Relaxed structures from a DFT study of the etch step (*N)2(*NH)SiF + HF(g) + HF(g) → (*N)2SiF2···*NH2 + HF(g) (HF adding across the Si-N back bond (to *NH), with a second HF as the proton's relay) on β-Si3N4(0001) with 6.0 OH and 6.0 NH per nm²

They can include metastable forms, forms that only their symmetry keeps from distorting, and reference structures, such as a clean host or a free molecule. Many lattices were held, and may come from another functional. Learned potentials proposed many of the starting structures, and made any amorphous part.

A slab (3 F, 37 H, 60 N, 8 O and 45 Si atoms), relaxed in r2SCAN+rVV10 with the first 60 atoms held:
153
Lattice="13.1581 0 0 -6.5791 11.3953 0 0 0 25" pbc="T T F"
H 10.907 0.976 6
H 6.859 1.361 6
H 1.971 1.461 6
H 4.328 4.775 6
H 0.28 5.159 6
H 8.55 5.26 6
H -2.251 8.573 6
H 6.859 8.958 6
H 1.971 9.058 6
H 4.546 1.866 6.36
H -0.657 2.727 6.36
H 9.269 3.005 6.359
H -2.033 5.664 6.36
H 5.922 6.525 6.36
H 2.689 6.803 6.359
H 4.546 9.463 6.36
H -0.657 10.323 6.36
H -3.89 10.602 6.359
N 8.772 0 7.197
Si 10.487 0.212 7.197
Si 7.731 1.379 7.197
Si 1.52 2.207 7.197
N -0.203 2.392 7.197
N 4.609 2.426 7.197
N 8.752 2.779 7.197
N 2.193 3.798 7.197
Si 3.908 4.011 7.197
Si 1.152 5.177 7.197
Si 8.099 6.006 7.197
N -1.97 6.225 7.197
N 6.376 6.191 7.197
N 2.173 6.577 7.197
N -4.386 7.597 7.197
Si -2.672 7.809 7.197
Si 7.731 8.975 7.197
Si 1.52 9.804 7.197
N -0.203 9.989 7.197
N 4.609 10.023 7.197
N -4.406 10.375 7.197
N 4.386 0 8.649
N 10.985 1.02 8.649
N 1.97 1.372 8.649
N 6.783 1.406 8.649
Si 5.059 1.591 8.649
Si -1.152 2.42 8.649
Si 9.251 3.586 8.649
N -2.193 3.799 8.649
N 4.406 4.818 8.649
N 0.203 5.205 8.649
N 8.549 5.171 8.649
Si -1.52 5.389 8.649
Si 5.427 6.218 8.649
Si 2.672 7.384 8.649
N 4.386 7.597 8.649
N -2.173 8.617 8.649
N 1.97 8.969 8.649
N 6.782 9.003 8.649
Si 5.059 9.188 8.649
Si -1.152 10.017 8.649
Si -3.908 11.183 8.649
Si 10.484 0.197 10.093
Si 7.742 1.393 10.094
Si 1.515 2.217 10.078
N -0.215 2.38 10.111
N 4.613 2.417 10.093
N 8.776 2.79 10.102
N 2.196 3.805 10.109
Si 3.916 4.005 10.093
Si 1.161 5.191 10.099
Si 8.088 6.005 10.101
N -1.963 6.202 10.106
N 6.361 6.198 10.097
N 2.185 6.59 10.104
N 8.77 7.593 10.106
Si -2.67 7.795 10.098
Si 7.735 8.98 10.099
Si 1.497 9.806 10.096
N -0.227 9.995 10.101
N 4.614 10.01 10.103
N -4.406 10.39 10.097
N 2.189 11.394 10.108
N 2.004 1.398 11.512
N 6.789 1.429 11.533
N 4.417 4.817 11.535
N 8.54 5.17 11.546
N -2.203 8.617 11.535
N 1.931 8.968 11.543
N 6.79 9.003 11.544
N 10.967 0.999 11.55
Si 5.075 1.591 11.55
Si -1.154 2.371 11.579
Si 9.259 3.6 11.573
N 0.223 5.189 11.555
Si -1.501 5.387 11.579
Si 5.423 6.226 11.561
Si 2.661 7.408 11.568
Si 5.078 9.204 11.579
Si -1.182 10 11.561
Si -3.912 11.189 11.559
N 4.383 0.009 11.662
N -2.164 3.777 11.697
N 4.38 7.612 11.68
Si 1.623 2.25 12.935
N 4.586 2.476 12.947
N -1.979 6.295 12.93
N -4.469 10.359 12.939
Si 10.405 0.232 13
Si 7.706 1.359 13
N -0.106 2.256 13.007
N 8.732 2.731 12.962
Si 3.915 4.05 12.999
Si 1.139 5.171 13.016
Si 8.138 6.014 13.019
N 6.423 6.216 12.961
N 2.154 6.548 12.98
Si -2.695 7.834 13.016
Si 7.728 8.959 13.012
Si 1.504 9.8 13.005
N -0.194 9.987 12.966
N 4.571 10.089 12.979
N 2.213 3.828 13.119
N 8.767 7.601 13.117
N 2.14 11.381 13.085
H 2.924 6.463 13.646
H 6.126 6.933 13.626
H 4.226 1.854 13.667
H 9.466 2.677 13.668
H -0.476 2.907 13.704
H 4.201 9.454 13.685
H -0.517 10.668 13.653
H -1.919 5.788 13.807
H -3.908 10.525 13.77
H -0.124 0.995 14.102
F 2.212 1.437 14.186
H 5.27 5.236 14.231
O 10.729 1.208 14.279
O 6.751 1.313 14.327
H 6.098 2.026 14.337
H 8.398 4.251 14.289
O 4.357 4.906 14.316
O 0.131 5.087 14.304
O 8.606 5.195 14.345
H 1.83 8.06 14.289
O -2.261 8.672 14.345
H -1.324 8.915 14.331
O 6.773 8.884 14.337
O 2.042 9.006 14.327
H 6.249 9.683 14.474
F -0.055 0.476 14.95
H 11.293 0.871 14.983
H 0.433 4.537 15.04
H 0.415 1.88 15.843
F 0.395 2.797 16.05

A slab (3 F, 37 H, 60 N, 8 O and 45 Si atoms), relaxed in r2SCAN+rVV10 with the first 60 atoms held:
153
Lattice="13.1581 0 0 -6.5791 11.3953 0 0 0 25" pbc="T T F"
H 10.907 0.976 6
H 6.859 1.361 6
H 1.971 1.461 6
H 4.328 4.775 6
H 0.28 5.159 6
H 8.55 5.26 6
H -2.251 8.573 6
H 6.859 8.958 6
H 1.971 9.058 6
H 4.546 1.866 6.36
H -0.657 2.727 6.36
H 9.269 3.005 6.359
H -2.033 5.664 6.36
H 5.922 6.525 6.36
H 2.689 6.803 6.359
H 4.546 9.463 6.36
H -0.657 10.323 6.36
H -3.89 10.602 6.359
N 8.772 0 7.197
Si 10.487 0.212 7.197
Si 7.731 1.379 7.197
Si 1.52 2.207 7.197
N -0.203 2.392 7.197
N 4.609 2.426 7.197
N 8.752 2.779 7.197
N 2.193 3.798 7.197
Si 3.908 4.011 7.197
Si 1.152 5.177 7.197
Si 8.099 6.006 7.197
N -1.97 6.225 7.197
N 6.376 6.191 7.197
N 2.173 6.577 7.197
N -4.386 7.597 7.197
Si -2.672 7.809 7.197
Si 7.731 8.975 7.197
Si 1.52 9.804 7.197
N -0.203 9.989 7.197
N 4.609 10.023 7.197
N -4.406 10.375 7.197
N 4.386 0 8.649
N 10.985 1.02 8.649
N 1.97 1.372 8.649
N 6.783 1.406 8.649
Si 5.059 1.591 8.649
Si -1.152 2.42 8.649
Si 9.251 3.586 8.649
N -2.193 3.799 8.649
N 4.406 4.818 8.649
N 0.203 5.205 8.649
N 8.549 5.171 8.649
Si -1.52 5.389 8.649
Si 5.427 6.218 8.649
Si 2.672 7.384 8.649
N 4.386 7.597 8.649
N -2.173 8.617 8.649
N 1.97 8.969 8.649
N 6.782 9.003 8.649
Si 5.059 9.188 8.649
Si -1.152 10.017 8.649
Si -3.908 11.183 8.649
N 8.768 -0.001 10.108
Si 10.484 0.191 10.091
Si 7.744 1.395 10.097
Si 1.522 2.219 10.077
N -0.212 2.392 10.109
N 4.614 2.418 10.094
N 8.776 2.794 10.107
N 2.197 3.805 10.111
Si 3.919 4.005 10.093
Si 1.16 5.19 10.1
Si 8.085 6.005 10.102
N -1.96 6.207 10.105
N 6.359 6.196 10.098
N 2.177 6.592 10.106
N 8.77 7.591 10.106
Si -2.671 7.799 10.099
Si 7.732 8.976 10.104
Si 1.498 9.805 10.098
N -0.225 9.995 10.098
N 4.613 10.008 10.099
N -4.404 10.386 10.093
N 10.968 1.002 11.544
N 2.001 1.388 11.509
N 6.797 1.44 11.54
Si -1.2 2.389 11.526
N 4.413 4.816 11.537
N -2.205 8.623 11.534
N 1.929 8.971 11.547
N 6.789 8.994 11.549
Si 5.083 1.593 11.551
Si 9.244 3.608 11.582
N 0.218 5.165 11.558
N 8.528 5.176 11.555
Si -1.503 5.403 11.581
Si 5.419 6.228 11.562
Si 2.654 7.411 11.574
Si 5.075 9.198 11.576
Si -1.174 10 11.562
Si -3.897 11.179 11.551
N 4.394 0.011 11.652
N -2.173 3.791 11.696
N 4.374 7.606 11.671
Si 1.698 2.226 12.949
N 4.572 2.477 12.938
N -1.983 6.308 12.93
N 4.562 10.088 12.939
N -4.446 10.36 12.928
Si 10.416 0.225 13.018
Si 7.713 1.365 13.01
N -0.109 2.239 13.012
N 8.746 2.735 12.978
Si 3.914 4.053 13
Si 1.131 5.165 13.023
Si 8.129 6.029 13.028
N 6.411 6.227 12.97
N 2.138 6.541 12.98
Si -2.708 7.847 13.018
Si 7.718 8.988 13.03
Si 1.518 9.808 13.014
N -0.184 9.995 12.962
N 2.206 3.819 13.116
N 8.753 7.615 13.12
N 2.147 11.393 13.092
H -0.306 1.329 13.482
H 6.1 6.933 13.638
H 4.306 1.863 13.702
H 9.498 2.657 13.666
H -0.432 2.904 13.729
H 2.887 6.496 13.672
H -0.52 10.657 13.66
H -1.921 5.8 13.808
H 4.448 9.508 13.765
H -3.919 10.558 13.773
F 2.227 1.384 14.181
O 10.829 1.145 14.285
O 6.757 1.317 14.336
H 8.43 4.254 14.276
O 4.345 4.896 14.324
O 0.109 5.031 14.292
H 5.255 5.234 14.25
O 8.601 5.205 14.348
H 1.762 8.085 14.349
O -2.262 8.678 14.345
H -1.322 8.905 14.341
O 2.023 9.016 14.345
H 6.175 2.08 14.429
O 6.778 9.009 14.358
H 6.588 9.903 14.707
H 11.612 0.805 14.819
H 0.369 4.428 15.009
F -0.147 0.371 15.125
H 0.164 1.619 15.591
F 0.28 2.616 15.726

A slab (3 F, 37 H, 60 N, 8 O and 45 Si atoms), relaxed in r2SCAN+rVV10 with the first 60 atoms held:
153
Lattice="13.1581 0 0 -6.5791 11.3953 0 0 0 25" pbc="T T F"
H 10.907 0.976 6
H 6.859 1.361 6
H 1.971 1.461 6
H 4.328 4.775 6
H 0.28 5.159 6
H 8.55 5.26 6
H -2.251 8.573 6
H 6.859 8.958 6
H 1.971 9.058 6
H 4.546 1.866 6.36
H -0.657 2.727 6.36
H 9.269 3.005 6.359
H -2.033 5.664 6.36
H 5.922 6.525 6.36
H 2.689 6.803 6.359
H 4.546 9.463 6.36
H -0.657 10.323 6.36
H -3.89 10.602 6.359
N 8.772 0 7.197
Si 10.487 0.212 7.197
Si 7.731 1.379 7.197
Si 1.52 2.207 7.197
N -0.203 2.392 7.197
N 4.609 2.426 7.197
N 8.752 2.779 7.197
N 2.193 3.798 7.197
Si 3.908 4.011 7.197
Si 1.152 5.177 7.197
Si 8.099 6.006 7.197
N -1.97 6.225 7.197
N 6.376 6.191 7.197
N 2.173 6.577 7.197
N -4.386 7.597 7.197
Si -2.672 7.809 7.197
Si 7.731 8.975 7.197
Si 1.52 9.804 7.197
N -0.203 9.989 7.197
N 4.609 10.023 7.197
N -4.406 10.375 7.197
N 4.386 0 8.649
N 10.985 1.02 8.649
N 1.97 1.372 8.649
N 6.783 1.406 8.649
Si 5.059 1.591 8.649
Si -1.152 2.42 8.649
Si 9.251 3.586 8.649
N -2.193 3.799 8.649
N 4.406 4.818 8.649
N 0.203 5.205 8.649
N 8.549 5.171 8.649
Si -1.52 5.389 8.649
Si 5.427 6.218 8.649
Si 2.672 7.384 8.649
N 4.386 7.597 8.649
N -2.173 8.617 8.649
N 1.97 8.969 8.649
N 6.782 9.003 8.649
Si 5.059 9.188 8.649
Si -1.152 10.017 8.649
Si -3.908 11.183 8.649
Si 10.488 0.186 10.087
Si 7.747 1.381 10.09
Si 1.521 2.194 10.135
N -0.212 2.399 10.084
N 4.624 2.417 10.097
N 8.772 2.784 10.096
N 2.2 3.789 10.119
Si 3.916 4 10.093
Si 1.166 5.172 10.094
Si 8.085 6.012 10.097
N -1.949 6.217 10.102
N 6.36 6.196 10.095
N 2.174 6.586 10.101
N -4.382 7.596 10.103
Si -2.666 7.805 10.1
Si 7.744 8.987 10.099
Si 1.494 9.798 10.1
N -0.227 9.998 10.102
N 4.62 10.005 10.101
N -4.406 10.403 10.108
N 2.196 11.384 10.113
N 10.983 0.999 11.543
N 6.815 1.404 11.537
Si -1.21 2.417 11.47
N 4.401 4.822 11.531
N 8.518 5.169 11.543
N -2.193 8.622 11.539
N 1.931 8.961 11.55
N 6.793 8.973 11.539
N 1.917 1.39 11.617
Si 5.099 1.598 11.555
Si 9.236 3.609 11.558
N -2.196 3.808 11.644
N 0.227 5.149 11.557
Si -1.494 5.404 11.568
Si 5.42 6.216 11.558
Si 2.658 7.396 11.566
Si 5.086 9.177 11.563
Si -1.184 10.017 11.566
Si -3.933 11.213 11.591
N 4.378 0.024 11.669
N 4.376 7.596 11.666
N -0.203 2.388 12.938
N 4.71 2.523 12.95
N -1.961 6.297 12.93
N 4.583 10.057 12.941
N -4.464 10.312 12.944
Si 10.449 0.194 12.988
Si 7.735 1.348 13.005
N 8.764 2.717 12.952
Si 3.928 4.036 12.995
Si 1.179 5.118 13
Si 8.129 6.003 13.02
N 6.417 6.211 12.962
N 2.163 6.514 12.974
Si -2.692 7.833 13.012
Si 7.723 8.929 13.01
Si 1.522 9.798 13.016
N -0.176 10.012 12.964
N 8.775 7.577 13.111
N 2.184 11.379 13.128
Si 1.633 2.154 13.227
N 2.232 3.765 13.154
H -0.69 1.691 13.533
H -0.427 3.238 13.476
H 4.316 1.893 13.644
H 2.939 6.437 13.635
H 6.102 6.906 13.641
H 9.489 2.711 13.667
H 4.346 9.443 13.717
H -0.499 10.691 13.654
H -1.917 5.785 13.804
H -3.873 10.447 13.758
F 2.725 1.186 13.981
O 10.988 1.098 14.263
O 6.793 1.319 14.34
H 6.119 2.015 14.312
H 8.349 4.242 14.307
O 4.332 4.919 14.314
O 0.13 4.998 14.275
H 5.254 5.223 14.265
O 8.599 5.176 14.342
H 1.82 8.039 14.283
O -2.255 8.668 14.342
H -1.325 8.937 14.316
O 6.766 8.855 14.336
O 2.036 8.983 14.333
H 6.558 9.702 14.751
F 0.978 2.205 14.913
H 11.425 0.629 14.993
H 0.518 4.54 15.032
H 0.445 0.913 15.459
F -0.059 0.11 15.663

A slab (3 F, 37 H, 60 N, 8 O and 45 Si atoms), relaxed in r2SCAN+rVV10 with the first 60 atoms held:
153
Lattice="13.1581 0 0 -6.5791 11.3953 0 0 0 25" pbc="T T F"
H 10.907 0.976 6
H 6.859 1.361 6
H 1.971 1.461 6
H 4.328 4.775 6
H 0.28 5.159 6
H 8.55 5.26 6
H -2.251 8.573 6
H 6.859 8.958 6
H 1.971 9.058 6
H 4.546 1.866 6.36
H -0.657 2.727 6.36
H 9.269 3.005 6.359
H -2.033 5.664 6.36
H 5.922 6.525 6.36
H 2.689 6.803 6.359
H 4.546 9.463 6.36
H -0.657 10.323 6.36
H -3.89 10.602 6.359
N 8.772 0 7.197
Si 10.487 0.212 7.197
Si 7.731 1.379 7.197
Si 1.52 2.207 7.197
N -0.203 2.392 7.197
N 4.609 2.426 7.197
N 8.752 2.779 7.197
N 2.193 3.798 7.197
Si 3.908 4.011 7.197
Si 1.152 5.177 7.197
Si 8.099 6.006 7.197
N -1.97 6.225 7.197
N 6.376 6.191 7.197
N 2.173 6.577 7.197
N -4.386 7.597 7.197
Si -2.672 7.809 7.197
Si 7.731 8.975 7.197
Si 1.52 9.804 7.197
N -0.203 9.989 7.197
N 4.609 10.023 7.197
N -4.406 10.375 7.197
N 4.386 0 8.649
N 10.985 1.02 8.649
N 1.97 1.372 8.649
N 6.783 1.406 8.649
Si 5.059 1.591 8.649
Si -1.152 2.42 8.649
Si 9.251 3.586 8.649
N -2.193 3.799 8.649
N 4.406 4.818 8.649
N 0.203 5.205 8.649
N 8.549 5.171 8.649
Si -1.52 5.389 8.649
Si 5.427 6.218 8.649
Si 2.672 7.384 8.649
N 4.386 7.597 8.649
N -2.173 8.617 8.649
N 1.97 8.969 8.649
N 6.782 9.003 8.649
Si 5.059 9.188 8.649
Si -1.152 10.017 8.649
Si -3.908 11.183 8.649
Si 10.487 0.197 10.097
Si 7.74 1.388 10.095
Si 1.512 2.216 10.089
N -0.216 2.392 10.102
N 4.615 2.414 10.097
N 8.764 2.789 10.097
N 2.193 3.808 10.12
Si 3.916 4.001 10.097
Si 1.161 5.196 10.094
Si 8.086 6.007 10.097
N -1.967 6.203 10.102
N 6.359 6.193 10.099
N 2.188 6.592 10.1
N -4.382 7.595 10.114
Si -2.663 7.795 10.101
Si 7.74 8.983 10.098
Si 1.5 9.806 10.096
N -0.225 9.993 10.101
N 4.618 10.008 10.103
N -4.397 10.39 10.101
N 2.189 11.392 10.108
N 10.971 1 11.546
N 1.995 1.403 11.532
N 6.796 1.427 11.542
N 4.415 4.801 11.548
N 0.216 5.23 11.548
N 8.528 5.171 11.546
N 1.94 8.971 11.544
N 6.801 8.995 11.544
Si 5.078 1.586 11.557
Si -1.162 2.387 11.565
Si 9.244 3.597 11.562
Si -1.51 5.375 11.564
Si 5.417 6.212 11.564
Si 2.671 7.41 11.56
N -2.156 8.584 11.554
Si 5.088 9.195 11.573
Si -1.168 10 11.568
Si -3.915 11.199 11.566
N 4.386 0.001 11.662
N 10.967 3.786 11.665
N 4.388 7.606 11.669
N -0.134 2.368 12.936
N -4.447 10.343 12.938
Si 10.466 0.231 13.021
Si 7.728 1.352 13.006
Si 1.547 2.228 12.972
N 4.574 2.456 12.961
N 8.746 2.733 12.968
Si 3.901 4.03 13.016
Si 1.163 5.16 12.99
Si 8.117 6.013 13.011
N -2.002 6.228 12.987
N 6.412 6.211 12.972
N 2.183 6.531 12.961
Si -2.685 7.824 13.028
Si 7.738 8.955 13.013
Si 1.535 9.813 13.009
N -0.169 10.009 12.971
N 4.589 10.063 12.98
N -4.38 7.588 13.129
N 2.185 11.39 13.105
N 2.196 3.807 13.156
H 9.51 2.645 13.64
H -2.535 5.613 13.608
H 2.95 6.446 13.63
H 6.119 6.937 13.629
H -0.479 10.712 13.643
H 4.183 1.828 13.66
H 4.156 9.437 13.66
H -0.608 2.667 13.78
H -3.932 10.551 13.787
H -0.638 5.755 14.12
F 2.087 1.407 14.232
H 8.453 4.232 14.241
H 5.266 5.217 14.246
O 10.835 1.153 14.306
O 6.76 1.304 14.321
H 6.077 1.992 14.302
O 4.351 4.893 14.325
O 0.164 5.207 14.31
O 8.65 5.182 14.312
H 1.863 8.049 14.271
O -2.213 8.653 14.344
O 6.776 8.874 14.33
H -1.3 8.973 14.271
O 2.07 8.996 14.317
H 6.125 9.589 14.364
H 11.612 0.989 14.876
H 0.11 4.219 15.384
F -0.248 1.031 15.94
H -0.056 1.958 16.047
F 0.045 3.516 16.075

A slab (3 F, 37 H, 60 N, 8 O and 45 Si atoms), relaxed in r2SCAN+rVV10 with the first 60 atoms held:
153
Lattice="13.1581 0 0 -6.5791 11.3953 0 0 0 25" pbc="T T F"
H 10.907 0.976 6
H 6.859 1.361 6
H 1.971 1.461 6
H 4.328 4.775 6
H 0.28 5.159 6
H 8.55 5.26 6
H -2.251 8.573 6
H 6.859 8.958 6
H 1.971 9.058 6
H 4.546 1.866 6.36
H -0.657 2.727 6.36
H 9.269 3.005 6.359
H -2.033 5.664 6.36
H 5.922 6.525 6.36
H 2.689 6.803 6.359
H 4.546 9.463 6.36
H -0.657 10.323 6.36
H -3.89 10.602 6.359
N 8.772 0 7.197
Si 10.487 0.212 7.197
Si 7.731 1.379 7.197
Si 1.52 2.207 7.197
N -0.203 2.392 7.197
N 4.609 2.426 7.197
N 8.752 2.779 7.197
N 2.193 3.798 7.197
Si 3.908 4.011 7.197
Si 1.152 5.177 7.197
Si 8.099 6.006 7.197
N -1.97 6.225 7.197
N 6.376 6.191 7.197
N 2.173 6.577 7.197
N -4.386 7.597 7.197
Si -2.672 7.809 7.197
Si 7.731 8.975 7.197
Si 1.52 9.804 7.197
N -0.203 9.989 7.197
N 4.609 10.023 7.197
N -4.406 10.375 7.197
N 4.386 0 8.649
N 10.985 1.02 8.649
N 1.97 1.372 8.649
N 6.783 1.406 8.649
Si 5.059 1.591 8.649
Si -1.152 2.42 8.649
Si 9.251 3.586 8.649
N -2.193 3.799 8.649
N 4.406 4.818 8.649
N 0.203 5.205 8.649
N 8.549 5.171 8.649
Si -1.52 5.389 8.649
Si 5.427 6.218 8.649
Si 2.672 7.384 8.649
N 4.386 7.597 8.649
N -2.173 8.617 8.649
N 1.97 8.969 8.649
N 6.782 9.003 8.649
Si 5.059 9.188 8.649
Si -1.152 10.017 8.649
Si -3.908 11.183 8.649
Si 10.485 0.203 10.1
Si 7.738 1.387 10.096
Si 1.512 2.215 10.091
N -0.217 2.394 10.106
N 4.616 2.411 10.097
N 8.756 2.792 10.096
N 2.193 3.807 10.119
Si 3.914 3.997 10.096
Si 1.161 5.196 10.095
Si 8.089 6.009 10.096
N -1.964 6.206 10.1
N 6.362 6.186 10.097
N 2.185 6.594 10.1
N -4.379 7.596 10.111
Si -2.66 7.796 10.098
Si 7.74 8.98 10.096
Si 1.503 9.803 10.101
N -0.222 9.992 10.098
N 4.616 10.011 10.099
N -4.402 10.39 10.101
N 2.188 11.392 10.114
N 10.945 1.021 11.547
N 2.007 1.407 11.533
N 6.794 1.419 11.544
N 4.414 4.789 11.55
N 0.215 5.223 11.549
N 8.537 5.181 11.547
N -2.152 8.589 11.548
N 6.796 8.974 11.544
Si 5.076 1.583 11.557
Si -1.169 2.392 11.571
Si 9.241 3.599 11.559
Si -1.51 5.374 11.558
Si 5.416 6.2 11.556
Si 2.673 7.409 11.563
N 1.945 8.972 11.552
Si 5.078 9.187 11.562
Si -1.159 10.004 11.566
Si -3.915 11.202 11.562
N 10.961 3.794 11.657
N 4.393 7.591 11.653
N -2.193 11.393 11.662
N -0.148 2.358 12.939
N 4.591 10.076 12.921
N -4.449 10.342 12.936
Si 10.47 0.217 13.014
Si 7.726 1.36 13.01
Si 1.527 2.219 12.976
N 4.565 2.447 12.963
N 8.722 2.748 12.955
Si 3.889 4.022 13.016
Si 1.157 5.155 12.997
Si 8.121 6.016 13.006
N -1.996 6.239 12.982
N 6.413 6.195 12.969
N 2.187 6.52 12.957
Si -2.681 7.833 13.017
Si 7.733 8.957 12.993
Si 1.551 9.809 13.029
N -0.16 10.016 12.966
N 8.766 0.004 13.149
N -4.376 7.597 13.121
N 2.184 3.797 13.164
H -2.526 5.626 13.608
H 2.945 6.454 13.636
H 6.105 6.928 13.61
H -0.469 10.723 13.634
H 4.167 1.816 13.654
H 9.413 2.79 13.702
H -0.654 2.257 13.818
H 4.7 9.583 13.8
H -3.902 10.532 13.769
H -0.636 5.853 14.028
F 2.041 1.392 14.245
H 5.269 5.205 14.214
O 11.026 1.032 14.317
O 6.756 1.322 14.327
H 6.065 2.001 14.285
O 4.355 4.883 14.322
O 0.137 5.279 14.3
H 1.826 8.037 14.285
O -2.216 8.664 14.337
O 6.709 8.884 14.288
H -1.305 8.994 14.256
O 8.675 5.276 14.352
O 2.021 8.984 14.35
H 8.471 4.342 14.484
H 10.409 1.307 15.006
H 7.142 8.655 15.117
H -0.385 4.279 15.154
F 9.935 3.057 15.738
F -0.812 3.583 15.74
H 10.857 3.333 15.777

A slab (3 F, 37 H, 60 N, 8 O and 45 Si atoms), relaxed in r2SCAN+rVV10 with the first 60 atoms held:
153
Lattice="13.1581 0 0 -6.5791 11.3953 0 0 0 25" pbc="T T F"
H 10.907 0.976 6
H 6.859 1.361 6
H 1.971 1.461 6
H 4.328 4.775 6
H 0.28 5.159 6
H 8.55 5.26 6
H -2.251 8.573 6
H 6.859 8.958 6
H 1.971 9.058 6
H 4.546 1.866 6.36
H -0.657 2.727 6.36
H 9.269 3.005 6.359
H -2.033 5.664 6.36
H 5.922 6.525 6.36
H 2.689 6.803 6.359
H 4.546 9.463 6.36
H -0.657 10.323 6.36
H -3.89 10.602 6.359
N 8.772 0 7.197
Si 10.487 0.212 7.197
Si 7.731 1.379 7.197
Si 1.52 2.207 7.197
N -0.203 2.392 7.197
N 4.609 2.426 7.197
N 8.752 2.779 7.197
N 2.193 3.798 7.197
Si 3.908 4.011 7.197
Si 1.152 5.177 7.197
Si 8.099 6.006 7.197
N -1.97 6.225 7.197
N 6.376 6.191 7.197
N 2.173 6.577 7.197
N -4.386 7.597 7.197
Si -2.672 7.809 7.197
Si 7.731 8.975 7.197
Si 1.52 9.804 7.197
N -0.203 9.989 7.197
N 4.609 10.023 7.197
N -4.406 10.375 7.197
N 4.386 0 8.649
N 10.985 1.02 8.649
N 1.97 1.372 8.649
N 6.783 1.406 8.649
Si 5.059 1.591 8.649
Si -1.152 2.42 8.649
Si 9.251 3.586 8.649
N -2.193 3.799 8.649
N 4.406 4.818 8.649
N 0.203 5.205 8.649
N 8.549 5.171 8.649
Si -1.52 5.389 8.649
Si 5.427 6.218 8.649
Si 2.672 7.384 8.649
N 4.386 7.597 8.649
N -2.173 8.617 8.649
N 1.97 8.969 8.649
N 6.782 9.003 8.649
Si 5.059 9.188 8.649
Si -1.152 10.017 8.649
Si -3.908 11.183 8.649
Si 10.484 0.202 10.098
Si 7.739 1.388 10.096
Si 1.511 2.216 10.09
N -0.216 2.392 10.102
N 4.613 2.412 10.097
N 8.762 2.791 10.097
N 2.193 3.807 10.121
Si 3.915 3.999 10.097
Si 1.163 5.197 10.094
Si 8.088 6.006 10.096
N -1.964 6.204 10.102
N 6.362 6.19 10.097
N 2.189 6.593 10.101
N -4.38 7.594 10.117
Si -2.66 7.795 10.1
Si 7.74 8.979 10.099
Si 1.501 9.805 10.098
N -0.224 9.993 10.099
N 4.621 10.013 10.102
N -4.401 10.388 10.101
N 2.187 11.392 10.106
N 10.949 1.019 11.54
N 1.992 1.4 11.533
N 6.795 1.431 11.543
N 4.416 4.797 11.548
N 0.219 5.231 11.55
N 8.533 5.172 11.545
N 1.943 8.972 11.547
Si 5.077 1.585 11.556
Si -1.166 2.387 11.563
Si 9.247 3.594 11.562
Si -1.506 5.376 11.562
Si 5.416 6.211 11.557
Si 2.676 7.414 11.562
N -2.151 8.585 11.553
N 6.801 8.977 11.551
Si 5.083 9.201 11.573
Si -1.161 10.003 11.569
Si -3.916 11.198 11.564
N 4.385 -0.001 11.662
N -2.189 3.79 11.666
N 4.394 7.604 11.66
N -0.136 2.365 12.934
N 4.607 10.096 12.941
N -4.44 10.334 12.94
Si 10.47 0.234 13.021
Si 7.728 1.356 13.008
Si 1.545 2.224 12.974
N 4.567 2.451 12.96
N 8.745 2.741 12.972
Si 3.898 4.028 13.015
Si 1.167 5.163 12.992
Si 8.121 6.011 13.006
N -1.997 6.229 12.988
N 6.416 6.208 12.965
N 2.192 6.528 12.958
Si -2.675 7.825 13.025
Si 7.738 8.953 13.003
Si 1.55 9.815 13.02
N -0.161 10.015 12.968
N 8.765 0.003 13.11
N -4.371 7.588 13.139
N 2.194 3.805 13.164
H 9.516 2.637 13.635
H -2.533 5.614 13.606
H 2.953 6.46 13.635
H 6.11 6.938 13.61
H -0.468 10.723 13.636
H 4.168 1.823 13.653
H -0.608 2.667 13.778
H 4.616 9.557 13.801
H -3.89 10.526 13.77
H -0.64 5.777 14.095
F 2.089 1.399 14.23
H 8.461 4.232 14.233
H 5.279 5.21 14.219
O 10.829 1.152 14.315
O 6.752 1.318 14.319
H 6.059 1.995 14.275
O 4.365 4.888 14.321
O 0.159 5.227 14.305
O 8.644 5.185 14.316
H 1.835 8.049 14.283
O -2.208 8.659 14.341
O 6.711 8.882 14.293
H -1.299 8.994 14.256
O 2.036 8.995 14.34
H 11.631 1.042 14.857
H 7.143 8.708 15.136
H 0.103 4.353 15.469
F -0.258 1.29 15.977
H -0.109 2.222 16.133
F 0.031 3.739 16.241
